Relaxed structures: Im-3m Na(110) on Cmcm BaPdS2(010)

12 cells of Na(110) on 4 of BaPdS2(010), with [1-15] along [001]; the film is strained by +4.2% and −1.8% in the plane and −1.7% along its normal. The learned potential PET-MAD placed the film on the substrate, for up to three pairs of terminations. DFT then relaxed up to 6 Å on each side of the interface, with the rest of the substrate held and the rest of the film rigid, and the same atoms of each slab alone.

The interface (Ba40Na48Pd40S80), relaxed in r2SCAN+rVV10:
208
Lattice="-11.2096 0 0 -5.6048 -13.5542 0 0 0 50.4" pbc="T T F"
Ba -9.814 -10.16 7.636
Ba -4.21 -10.16 7.636
Ba -9.814 -3.383 7.636
Ba -4.21 -3.383 7.636
S -12.613 -11.938 7.969
S -7.008 -11.938 7.969
S -12.613 -8.38 7.972
S -7.008 -8.38 7.972
S -12.613 -5.161 7.969
S -7.008 -5.161 7.969
S -7.008 -1.603 7.972
S -1.403 -1.603 7.972
Pd -14.009 -13.548 9.023
Pd -11.214 -13.547 9.019
Pd -8.404 -13.548 9.023
Pd -5.609 -13.547 9.019
Pd -11.214 -6.77 9.019
Pd -8.404 -6.771 9.023
Pd -5.609 -6.77 9.019
Pd -2.799 -6.771 9.023
S -15.413 -11.935 10.09
S -9.808 -11.935 10.09
S -9.81 -8.386 10.09
S -4.205 -8.386 10.09
S -9.808 -5.158 10.09
S -4.203 -5.158 10.09
S -9.81 -1.609 10.09
S -4.205 -1.609 10.09
Ba -12.608 -10.165 10.667
Ba -7.004 -10.165 10.667
Ba -12.608 -3.388 10.667
Ba -7.004 -3.388 10.667
Ba -9.808 -6.777 12.794
Ba -4.204 -6.777 12.794
Ba -9.808 0 12.794
Ba -4.204 0 12.794
S -12.611 -11.774 13.37
S -7.006 -11.774 13.37
S -12.611 -8.557 13.37
S -7.006 -8.557 13.37
S -12.611 -4.997 13.37
S -7.006 -4.997 13.37
S -7.006 -1.78 13.37
S -1.401 -1.78 13.37
Pd -14.012 -10.166 14.398
Pd -11.21 -10.166 14.398
Pd -8.407 -10.166 14.398
Pd -5.605 -10.166 14.398
Pd -11.21 -3.389 14.398
Pd -8.407 -3.389 14.398
Pd -5.605 -3.389 14.398
Pd -2.802 -3.389 14.398
S -15.413 -11.774 15.427
S -9.808 -11.774 15.427
S -9.808 -8.557 15.427
S -4.204 -8.557 15.427
S -9.808 -4.997 15.427
S -4.204 -4.997 15.427
S -9.808 -1.78 15.427
S -4.204 -1.78 15.427
Ba -12.611 -6.777 16.003
Ba -7.006 -6.777 16.003
Ba -7.006 0 16.003
Ba -1.401 0 16.003
Ba -9.808 -10.166 18.127
Ba -4.204 -10.166 18.127
Ba -9.808 -3.389 18.127
Ba -4.204 -3.389 18.127
S -12.611 -11.945 18.704
S -7.006 -11.945 18.704
S -12.611 -8.386 18.704
S -7.006 -8.386 18.704
S -12.611 -5.168 18.704
S -7.006 -5.168 18.704
S -7.006 -1.609 18.704
S -1.401 -1.609 18.704
Pd -11.21 -6.777 19.732
Pd -8.407 -6.777 19.732
Pd -5.605 -6.777 19.732
Pd -2.802 -6.777 19.732
Pd -8.407 0 19.732
Pd -5.605 0 19.732
Pd -2.802 0 19.732
Pd 0 0 19.732
S -15.413 -11.945 20.76
S -9.808 -11.945 20.76
S -9.808 -8.386 20.76
S -4.204 -8.386 20.76
S -9.808 -5.168 20.76
S -4.204 -5.168 20.76
S -9.808 -1.609 20.76
S -4.204 -1.609 20.76
Ba -12.611 -10.166 21.336
Ba -7.006 -10.166 21.336
Ba -7.006 -3.389 21.336
Ba -1.401 -3.389 21.336
Ba -9.808 -6.777 23.46
Ba -4.204 -6.777 23.46
Ba -9.808 0 23.46
Ba -4.204 0 23.46
S -12.611 -11.774 24.037
S -7.006 -11.774 24.037
S -12.611 -8.557 24.037
S -7.006 -8.557 24.037
S -12.611 -4.997 24.037
S -7.006 -4.997 24.037
S -7.006 -1.78 24.037
S -1.401 -1.78 24.037
Pd -14.012 -10.166 25.065
Pd -11.21 -10.166 25.065
Pd -8.407 -10.166 25.065
Pd -5.605 -10.166 25.065
Pd -11.21 -3.389 25.065
Pd -8.407 -3.389 25.065
Pd -5.605 -3.389 25.065
Pd -2.802 -3.389 25.065
S -15.413 -11.774 26.093
S -9.808 -11.774 26.093
S -9.808 -8.557 26.093
S -4.204 -8.557 26.093
S -9.808 -4.997 26.093
S -4.204 -4.997 26.093
S -9.808 -1.78 26.093
S -4.204 -1.78 26.093
Ba -12.611 -6.777 26.67
Ba -7.006 -6.777 26.67
Ba -7.006 0 26.67
Ba -1.401 0 26.67
Ba -15.407 -10.171 28.77
Ba -9.776 -10.167 28.788
Ba -9.806 -3.39 28.773
Ba -4.229 -3.385 28.779
S -12.608 -11.973 29.323
S -6.984 -11.95 29.349
S -12.597 -8.387 29.318
S -7.009 -8.376 29.343
S -12.613 -5.176 29.316
S -7.012 -5.187 29.345
S -7.026 -1.611 29.34
S -1.384 -1.583 29.325
Pd -13.981 -6.782 30.525
Pd -11.19 -6.778 30.473
Pd -8.415 -6.777 30.54
Pd -5.607 -6.783 30.518
Pd -5.582 -0.009 30.474
Pd -2.812 -0.004 30.487
Pd -5.611 -13.55 30.555
Pd -8.384 -0.007 30.554
Ba -12.582 -10.204 31.635
S -4.145 -8.44 31.648
S -4.17 -5.12 31.626
Ba -1.41 -3.364 31.631
S -15.387 -11.894 31.684
S -9.774 -11.905 31.748
Ba -6.939 -10.145 31.681
S -9.852 -8.417 31.743
Ba -7.048 -3.413 31.681
S -9.82 -1.675 31.656
S -4.224 -1.663 31.743
S -9.883 -5.139 31.767
Na -11.927 -6.811 33.242
Na -11.429 -13.468 33.361
Na -2.627 -0.123 33.394
Na -4.877 -6.778 33.64
Na -8.512 -6.749 33.55
Na -9.68 -0.026 33.78
Na -4.094 -3.493 33.925
Na -9.797 -10.099 33.975
Na -15.096 -10.014 33.992
Na -10.056 -3.491 34.011
Na -6.681 -11.467 35.335
Na -7.036 -2.388 35.423
Na -1.748 -4.211 36.621
Na -12.038 -9.658 36.664
Na -7.383 -8.521 36.803
Na -13.149 -13.011 36.889
Na -3.325 -7.346 36.87
Na -10.307 -6.544 36.862
Na -6.164 -5.244 36.882
Na -0.571 -0.843 36.867
Na -4.29 -1.744 37.027
Na -9.359 -11.905 37.07
Na -4.464 -10.719 37.368
Na -9.27 -3.18 37.368
Na -11.048 -12.562 39.895
Na -6.844 -11.432 39.895
Na -13.85 -10.303 39.895
Na -9.647 -9.173 39.895
Na -5.443 -8.043 39.895
Na -12.449 -6.914 39.895
Na -8.245 -5.784 39.895
Na -4.042 -4.655 39.895
Na -11.048 -3.525 39.895
Na -6.844 -2.396 39.895
Na -2.641 -1.266 39.895
Na -9.647 -0.137 39.895
Na -13.149 -13.122 42.8
Na -8.946 -11.993 42.8
Na -4.742 -10.863 42.8
Na -11.748 -9.734 42.8
Na -7.545 -8.604 42.8
Na -3.341 -7.475 42.8
Na -10.347 -6.345 42.8
Na -6.144 -5.216 42.8
Na -1.94 -4.086 42.8
Na -8.946 -2.957 42.8
Na -4.742 -1.827 42.8
Na -0.539 -0.698 42.8

The strained slab of Im-3m Na(110) alone (Na48), relaxed in r2SCAN+rVV10:
48
Lattice="-11.2096 0 0 -5.6048 -13.5542 0 0 0 22.4" pbc="T T F"
Na -11.026 -12.557 6.932
Na -6.842 -11.43 6.902
Na -13.839 -10.296 6.932
Na -9.635 -9.125 6.89
Na -5.404 -8.03 6.902
Na -12.455 -6.884 6.894
Na -8.231 -5.762 6.863
Na -4.09 -4.671 6.89
Na -11.052 -3.503 6.938
Na -6.874 -2.366 6.879
Na -2.684 -1.274 6.86
Na -9.648 -0.093 6.925
Na -8.948 -12.016 9.745
Na -4.777 -10.896 9.748
Na -11.697 -9.723 9.737
Na -7.536 -8.623 9.732
Na -10.338 -6.315 9.722
Na -6.154 -5.203 9.743
Na -2.003 -4.112 9.735
Na -8.928 -2.935 9.748
Na -4.748 -1.802 9.72
Na -0.577 -0.749 9.726
Na -13.147 -13.089 9.767
Na -3.339 -7.525 9.751
Na -11.047 -12.563 12.634
Na -6.843 -11.433 12.634
Na -13.849 -10.304 12.634
Na -9.646 -9.174 12.634
Na -5.442 -8.045 12.634
Na -12.448 -6.915 12.634
Na -8.245 -5.786 12.634
Na -4.041 -4.656 12.634
Na -11.047 -3.527 12.634
Na -6.843 -2.397 12.634
Na -2.64 -1.268 12.634
Na -9.646 -0.138 12.634
Na -13.148 -13.123 15.539
Na -8.945 -11.994 15.539
Na -4.741 -10.864 15.539
Na -11.747 -9.735 15.539
Na -7.544 -8.605 15.539
Na -3.34 -7.476 15.539
Na -10.346 -6.346 15.539
Na -6.143 -5.217 15.539
Na -1.939 -4.087 15.539
Na -8.945 -2.958 15.539
Na -4.741 -1.828 15.539
Na -0.538 -0.699 15.539
